Relaxed structures: Fm-3m Ar(111) on P3221 SiO2(10-10)

9 cells of Ar(111) on 4 of SiO2(10-10), with [1-10] along [0001]; the film is strained by +2.5% and −2.0% in the plane and −0.1% along its normal. The learned potential PET-MAD placed the film on the substrate, for up to three pairs of terminations. DFT then relaxed up to 6 Å on each side of the interface, with the rest of the substrate held and the rest of the film rigid, and the same atoms of each slab alone.

The interface (Ar63O120Si60), relaxed in r2SCAN+rVV10:
243
Lattice="0 10.7655 0 -9.748 -5.3827 0 0 0 56" pbc="T T F"
O -5.275 -0.878 6.633
O -5.275 4.505 6.633
O -0.401 4.505 6.633
O -0.401 9.888 6.633
Si -4.905 -1.629 7.884
Si -4.905 3.753 7.884
Si -0.031 3.753 7.884
Si -0.031 9.136 7.884
O -5.613 -2.964 8.426
O -5.613 2.419 8.426
O -0.739 2.419 8.426
O -0.739 7.802 8.426
O -8.673 -1.187 8.98
O -3.799 -1.187 8.98
O -8.673 4.196 8.98
O -3.799 4.196 8.98
O -7.62 -4.205 9.57
O -7.62 1.178 9.57
O -2.746 1.178 9.57
O -2.746 6.56 9.57
Si -6.153 1.794 9.816
Si -1.279 1.794 9.816
Si -6.153 7.177 9.816
Si -1.279 7.177 9.816
Si -8.588 -0.003 10.091
Si -3.714 -0.002 10.091
Si -8.588 5.38 10.091
Si -3.714 5.38 10.091
O -5.193 0.599 10.322
O -0.319 0.599 10.322
O -5.193 5.982 10.322
O -0.319 5.982 10.322
O -6.186 -2.411 10.918
O -6.186 2.972 10.918
O -1.312 2.972 10.918
O -1.312 8.355 10.918
O -8.052 -0.623 11.475
O -3.178 -0.623 11.475
O -8.052 4.76 11.475
O -3.178 4.76 11.475
Si -7.129 -1.804 12.078
Si -7.129 3.579 12.078
Si -2.255 3.579 12.078
Si -2.255 8.961 12.078
O -8.072 -2.987 12.642
O -8.072 2.396 12.642
O -3.198 2.396 12.642
O -3.198 7.778 12.642
O -6.204 -1.19 13.243
O -6.204 4.193 13.243
O -1.33 4.193 13.243
O -1.33 9.575 13.243
O -5.219 1.19 13.811
O -0.345 1.19 13.811
O -5.219 6.573 13.811
O -0.345 6.573 13.811
Si -8.616 -3.588 14.037
Si -8.616 1.794 14.037
Si -3.742 1.794 14.037
Si -3.742 7.177 14.037
Si -6.179 0 14.337
Si -1.305 0 14.337
Si -6.179 5.383 14.337
Si -1.305 5.383 14.337
O -7.656 0.604 14.563
O -2.782 0.604 14.563
O -7.656 5.987 14.563
O -2.782 5.987 14.563
O -8.641 -2.398 15.131
O -8.641 2.984 15.131
O -3.767 2.984 15.131
O -3.767 8.367 15.131
O -5.636 -0.604 15.729
O -5.636 4.779 15.729
O -0.762 4.779 15.729
O -0.762 10.161 15.729
Si -9.575 -1.794 16.298
Si -4.701 -1.794 16.298
Si -9.575 3.589 16.298
Si -4.701 3.589 16.298
O -5.636 -2.984 16.866
O -5.636 2.398 16.866
O -0.762 2.398 16.866
O -0.762 7.781 16.866
O -8.641 -1.19 17.464
O -3.767 -1.19 17.464
O -8.641 4.193 17.464
O -3.767 4.193 17.464
O -7.656 -4.193 18.032
O -7.656 1.19 18.032
O -2.782 1.19 18.032
O -2.782 6.573 18.032
Si -6.179 1.794 18.258
Si -1.305 1.794 18.258
Si -6.179 7.177 18.258
Si -1.305 7.177 18.258
Si -8.616 0 18.558
Si -3.742 0 18.558
Si -8.616 5.383 18.558
Si -3.742 5.383 18.558
O -5.219 0.604 18.784
O -0.345 0.604 18.784
O -5.219 5.987 18.784
O -0.345 5.987 18.784
O -6.204 -2.398 19.352
O -6.204 2.984 19.352
O -1.33 2.984 19.352
O -1.33 8.367 19.352
O -8.073 -0.604 19.95
O -3.199 -0.604 19.95
O -8.073 4.779 19.95
O -3.199 4.779 19.95
Si -7.138 -1.794 20.519
Si -7.138 3.588 20.519
Si -2.264 3.588 20.519
Si -2.264 8.971 20.519
O -8.073 -2.984 21.087
O -8.073 2.398 21.087
O -3.199 2.398 21.087
O -3.199 7.781 21.087
O -6.204 -1.19 21.685
O -6.204 4.193 21.685
O -1.33 4.193 21.685
O -1.33 9.575 21.685
O -5.219 1.19 22.253
O -0.345 1.19 22.253
O -5.219 6.573 22.253
O -0.345 6.573 22.253
Si -8.616 -3.588 22.479
Si -8.616 1.794 22.479
Si -3.742 1.794 22.479
Si -3.742 7.177 22.479
Si -6.161 -0.021 22.808
Si -1.313 0.007 22.768
Si -6.157 5.349 22.815
Si -1.331 5.397 22.751
O -7.643 0.617 23.038
O -2.783 0.607 23.006
O -7.63 6.011 23.029
O -2.795 5.992 23.012
O -3.719 8.466 23.403
O -3.793 3.03 23.47
O -8.583 3.029 23.609
O -8.707 -2.458 23.705
O -0.775 4.838 24.141
O -5.678 -0.745 24.181
O -5.741 4.604 24.199
O -0.699 10.24 24.155
Si -4.539 -1.801 24.683
Si -9.695 -1.742 24.788
Si -4.64 3.511 24.754
Si -9.363 3.866 24.779
O -0.945 2.51 25.373
O -5.119 7.596 25.386
O -3.399 -1.088 25.541
O -5.17 2.205 25.538
O -3.517 4.359 25.513
O -0.372 8.085 25.598
O -8.476 4.881 25.824
O -8.924 -0.905 26.029
O -1.958 6.168 26.648
O -6.996 0.785 26.711
Si -8.493 0.424 26.807
Si -8.222 6.118 26.831
Si -1.397 2.043 26.891
Si -2.967 4.899 26.898
Si -1.15 7.548 26.925
Si -5.069 7.164 26.982
Si -3.338 -0.854 27.144
O -2.154 0.659 27.116
Si -5.476 1.564 27.082
O -6.761 6.697 27.113
O -9.463 -3.772 27.331
O -4.567 0.231 27.439
O -2.089 3.52 27.462
O -4.284 5.781 27.458
O -9.504 1.383 27.596
O -1.956 8.805 27.559
O -4.459 -2.276 27.676
O -5.625 2.685 28.125
Ar -8.064 4.539 28.84
Ar -7.949 -1.299 29.06
Ar -1.494 5.275 30.338
Ar -1.064 1.572 30.453
Ar -5.085 6.657 30.626
Ar -4.665 -0.438 30.734
Ar -7.786 1.682 30.772
Ar -1.352 8.755 30.816
Ar -4.336 3.167 30.9
Ar -0.248 3.31 33.626
Ar -6.745 -0.281 33.733
Ar -0.24 6.867 33.735
Ar -3.527 8.581 33.731
Ar -0.224 10.463 33.748
Ar -3.435 1.383 33.795
Ar -6.682 3.321 33.764
Ar -3.461 5.05 33.752
Ar -6.784 6.89 33.758
Ar -8.837 -3.908 36.736
Ar -5.588 -2.113 36.736
Ar -8.837 -0.319 36.736
Ar -2.338 -0.319 36.736
Ar -5.588 1.475 36.736
Ar -8.837 3.269 36.736
Ar -2.338 3.269 36.736
Ar -5.588 5.064 36.736
Ar -2.338 6.858 36.736
Ar -7.754 -2.113 39.721
Ar -4.505 -0.319 39.721
Ar -7.754 1.475 39.721
Ar -1.255 1.475 39.721
Ar -4.505 3.269 39.721
Ar -7.754 5.064 39.721
Ar -1.255 5.064 39.721
Ar -4.505 6.858 39.721
Ar -1.255 8.652 39.721
Ar -6.671 -0.319 42.706
Ar -3.422 1.475 42.706
Ar -6.671 3.269 42.706
Ar -0.172 3.269 42.706
Ar -3.422 5.064 42.706
Ar -6.671 6.858 42.706
Ar -0.172 6.858 42.706
Ar -3.422 8.652 42.706
Ar -0.172 10.446 42.706
Ar -8.803 -3.906 45.841
Ar -5.554 -2.112 45.841
Ar -8.803 -0.317 45.841
Ar -2.304 -0.317 45.841
Ar -5.554 1.477 45.841
Ar -8.803 3.271 45.841
Ar -2.304 3.271 45.841
Ar -5.554 5.065 45.841
Ar -2.304 6.859 45.841
Ar -7.719 -2.108 48.923
Ar -4.469 -0.313 48.923
Ar -7.719 1.481 48.923
Ar -1.22 1.481 48.923
Ar -4.469 3.275 48.923
Ar -7.719 5.069 48.923
Ar -1.22 5.069 48.923
Ar -4.469 6.864 48.923
Ar -1.22 8.658 48.923

The strained slab of Fm-3m Ar(111) alone (Ar63), relaxed in r2SCAN+rVV10:
63
Lattice="0 10.7655 0 -9.748 -5.3827 0 0 0 32" pbc="T T F"
Ar -8.206 -2.296 6.699
Ar -4.95 -0.505 6.69
Ar -8.187 1.298 6.682
Ar -1.7 1.289 6.682
Ar -4.951 3.087 6.693
Ar -8.198 4.887 6.685
Ar -1.705 4.88 6.688
Ar -4.951 6.678 6.689
Ar -1.694 8.469 6.691
Ar -7.173 -0.483 9.766
Ar -3.921 1.302 9.754
Ar -7.173 3.095 9.765
Ar -0.669 3.092 9.754
Ar -3.922 4.891 9.758
Ar -7.17 6.681 9.766
Ar -0.669 6.683 9.759
Ar -3.919 8.473 9.756
Ar -0.674 10.268 9.765
Ar -8.405 -4.269 13.131
Ar -5.156 -2.475 13.131
Ar -8.405 -0.68 13.131
Ar -1.907 -0.68 13.131
Ar -5.156 1.114 13.131
Ar -8.405 2.908 13.131
Ar -1.907 2.908 13.131
Ar -5.156 4.702 13.131
Ar -1.907 6.497 13.131
Ar -7.322 -2.474 16.116
Ar -4.073 -0.68 16.116
Ar -7.322 1.114 16.116
Ar -0.824 1.114 16.116
Ar -4.073 2.908 16.116
Ar -7.322 4.702 16.116
Ar -0.824 4.702 16.116
Ar -4.073 6.497 16.116
Ar -0.824 8.291 16.116
Ar -9.489 -2.474 19.101
Ar -6.239 -0.68 19.101
Ar -9.489 1.114 19.101
Ar -2.99 1.114 19.101
Ar -6.239 2.908 19.101
Ar -9.489 4.702 19.101
Ar -2.99 4.702 19.101
Ar -6.239 6.497 19.101
Ar -2.99 8.291 19.101
Ar -8.371 -4.267 22.236
Ar -5.122 -2.473 22.236
Ar -8.371 -0.679 22.236
Ar -1.873 -0.679 22.236
Ar -5.122 1.116 22.236
Ar -8.371 2.91 22.236
Ar -1.873 2.91 22.236
Ar -5.122 4.704 22.236
Ar -1.873 6.498 22.236
Ar -7.287 -2.469 25.318
Ar -4.038 -0.674 25.318
Ar -7.287 1.12 25.318
Ar -0.788 1.12 25.318
Ar -4.038 2.914 25.318
Ar -7.287 4.708 25.318
Ar -0.788 4.708 25.318
Ar -4.038 6.503 25.318
Ar -0.788 8.297 25.318

The interface (Ar63O120Si60), relaxed in r2SCAN+rVV10:
243
Lattice="0 10.7655 0 -9.748 -5.3827 0 0 0 56" pbc="T T F"
O -8.764 -1.437 6.785
O -3.89 -1.437 6.785
O -8.764 3.945 6.785
O -3.89 3.945 6.785
O -6.995 0.761 7.024
O -2.122 0.761 7.024
O -6.995 6.143 7.024
O -2.122 6.143 7.024
Si -8.28 -0.218 7.574
Si -3.406 -0.218 7.574
Si -8.28 5.165 7.574
Si -3.406 5.165 7.574
Si -5.91 1.584 7.792
Si -1.036 1.584 7.792
Si -5.91 6.967 7.792
Si -1.036 6.967 7.792
O -9.342 -4.351 7.881
O -9.342 1.032 7.881
O -4.468 1.032 7.881
O -4.468 6.415 7.881
O -6.19 -2.581 8.736
O -6.19 2.802 8.736
O -1.316 2.802 8.736
O -1.316 8.185 8.736
O -7.778 -0.52 9.139
O -2.904 -0.52 9.139
O -7.778 4.863 9.139
O -2.904 4.863 9.139
Si -7.112 -1.796 9.834
Si -7.112 3.586 9.834
Si -2.238 3.586 9.834
Si -2.238 8.969 9.834
O -8.122 -2.913 10.409
O -8.122 2.47 10.409
O -3.248 2.47 10.409
O -3.248 7.852 10.409
O -6.176 -1.223 11.02
O -6.176 4.16 11.02
O -1.302 4.16 11.02
O -1.302 9.543 11.02
O -5.216 1.18 11.543
O -0.342 1.18 11.543
O -5.216 6.563 11.543
O -0.342 6.563 11.543
Si -8.619 -3.581 11.788
Si -8.619 1.802 11.788
Si -3.745 1.802 11.788
Si -3.745 7.185 11.788
Si -6.179 0 12.089
Si -1.305 0 12.089
Si -6.179 5.383 12.089
Si -1.305 5.383 12.089
O -7.656 0.604 12.315
O -2.782 0.604 12.315
O -7.656 5.987 12.315
O -2.782 5.987 12.315
O -8.641 -2.398 12.883
O -8.641 2.984 12.883
O -3.767 2.984 12.883
O -3.767 8.367 12.883
O -5.636 -0.604 13.481
O -5.636 4.779 13.481
O -0.762 4.779 13.481
O -0.762 10.161 13.481
Si -9.575 -1.794 14.05
Si -4.701 -1.794 14.05
Si -9.575 3.589 14.05
Si -4.701 3.589 14.05
O -5.636 -2.984 14.618
O -5.636 2.398 14.618
O -0.762 2.398 14.618
O -0.762 7.781 14.618
O -8.641 -1.19 15.216
O -3.767 -1.19 15.216
O -8.641 4.193 15.216
O -3.767 4.193 15.216
O -7.656 -4.193 15.784
O -7.656 1.19 15.784
O -2.782 1.19 15.784
O -2.782 6.573 15.784
Si -6.179 1.794 16.01
Si -1.305 1.794 16.01
Si -6.179 7.177 16.01
Si -1.305 7.177 16.01
Si -8.616 0 16.31
Si -3.742 0 16.31
Si -8.616 5.383 16.31
Si -3.742 5.383 16.31
O -5.219 0.604 16.536
O -0.345 0.604 16.536
O -5.219 5.987 16.536
O -0.345 5.987 16.536
O -6.204 -2.398 17.104
O -6.204 2.984 17.104
O -1.33 2.984 17.104
O -1.33 8.367 17.104
O -8.073 -0.604 17.702
O -3.199 -0.604 17.702
O -8.073 4.779 17.702
O -3.199 4.779 17.702
Si -7.138 -1.794 18.271
Si -7.138 3.588 18.271
Si -2.264 3.588 18.271
Si -2.264 8.971 18.271
O -8.073 -2.984 18.839
O -8.073 2.398 18.839
O -3.199 2.398 18.839
O -3.199 7.781 18.839
O -6.204 -1.19 19.437
O -6.204 4.193 19.437
O -1.33 4.193 19.437
O -1.33 9.575 19.437
O -5.219 1.19 20.005
O -0.345 1.19 20.005
O -5.219 6.573 20.005
O -0.345 6.573 20.005
Si -8.616 -3.588 20.231
Si -8.616 1.794 20.231
Si -3.742 1.794 20.231
Si -3.742 7.177 20.231
Si -6.179 0 20.531
Si -1.305 0 20.531
Si -6.179 5.383 20.531
Si -1.305 5.383 20.531
O -7.656 0.604 20.757
O -2.782 0.604 20.757
O -7.656 5.987 20.757
O -2.782 5.987 20.757
O -8.641 -2.398 21.325
O -8.641 2.984 21.325
O -3.767 2.984 21.325
O -3.767 8.367 21.325
O -5.633 -0.603 21.924
O -5.631 4.782 21.924
O -0.759 4.78 21.924
O -0.756 10.166 21.924
Si -9.575 -1.795 22.494
Si -4.693 -1.788 22.498
Si -9.574 3.59 22.495
Si -4.691 3.598 22.497
O -5.626 -2.97 23.087
O -5.622 2.409 23.075
O -0.765 2.397 23.057
O -0.763 7.784 23.061
O -8.652 -1.204 23.68
O -3.749 -1.189 23.66
O -8.646 4.178 23.678
O -3.759 4.199 23.669
O -7.642 -4.213 24.2
O -7.644 1.17 24.203
O -2.776 1.185 24.231
O -2.774 6.579 24.242
Si -6.166 1.77 24.45
Si -1.295 1.785 24.451
Si -6.17 7.16 24.465
Si -1.294 7.185 24.463
Si -8.616 0.007 24.765
Si -3.729 -0.005 24.77
Si -8.608 5.388 24.764
Si -3.728 5.391 24.775
O -5.207 0.593 24.968
O -0.334 0.606 24.967
O -5.206 5.984 24.982
O -0.336 5.999 24.97
O -1.387 2.997 25.534
O -1.364 8.401 25.539
O -6.294 -2.424 25.58
O -6.276 2.954 25.563
O -8.077 -0.632 26.146
O -8.057 4.746 26.142
O -3.202 -0.64 26.152
O -3.197 4.741 26.156
Si -7.602 -2.124 26.487
Si -7.575 3.256 26.48
Si -2.631 3.289 26.527
Si -2.576 8.709 26.576
O -8.353 -3.167 27.283
O -8.294 2.239 27.334
O -3.245 2.278 27.466
O -3.216 7.664 27.46
Ar -0.945 -0.522 28.278
Ar -6.912 -0.232 29.254
Ar -3.81 5.303 29.848
Ar -0.582 3.464 30.34
Ar -0.563 7.182 30.382
Ar -7.095 -3.629 30.544
Ar -7.093 3.498 30.499
Ar -3.827 -1.851 30.623
Ar -3.864 1.74 30.675
Ar -1.756 5.424 33.527
Ar -8.256 -1.743 33.561
Ar -5.015 0.024 33.638
Ar -8.256 1.828 33.611
Ar -1.729 1.847 33.635
Ar -4.993 3.638 33.612
Ar -8.244 5.418 33.615
Ar -4.992 7.2 33.634
Ar -1.727 9.017 33.623
Ar -7.109 -3.543 36.631
Ar -3.86 -1.749 36.631
Ar -7.109 0.045 36.631
Ar -0.61 0.045 36.631
Ar -3.86 1.839 36.631
Ar -7.109 3.633 36.631
Ar -0.61 3.633 36.631
Ar -3.86 5.428 36.631
Ar -0.61 7.222 36.631
Ar -8.192 -1.749 39.616
Ar -4.943 0.045 39.616
Ar -8.192 1.839 39.616
Ar -1.693 1.839 39.616
Ar -4.943 3.633 39.616
Ar -8.192 5.428 39.616
Ar -1.693 5.428 39.616
Ar -4.943 7.222 39.616
Ar -1.693 9.016 39.616
Ar -9.275 -3.543 42.601
Ar -6.026 -1.749 42.601
Ar -9.275 0.045 42.601
Ar -2.776 0.045 42.601
Ar -6.026 1.839 42.601
Ar -9.275 3.634 42.601
Ar -2.776 3.633 42.601
Ar -6.026 5.428 42.601
Ar -2.776 7.222 42.601
Ar -7.143 -3.542 45.736
Ar -3.894 -1.748 45.736
Ar -7.143 0.047 45.736
Ar -0.644 0.047 45.736
Ar -3.894 1.841 45.736
Ar -7.143 3.635 45.736
Ar -0.644 3.635 45.736
Ar -3.894 5.429 45.736
Ar -0.644 7.224 45.736
Ar -8.227 -1.744 48.818
Ar -4.978 0.051 48.818
Ar -8.227 1.845 48.818
Ar -1.729 1.845 48.818
Ar -4.978 3.639 48.818
Ar -8.227 5.433 48.818
Ar -1.729 5.433 48.818
Ar -4.978 7.228 48.818
Ar -1.729 9.022 48.818
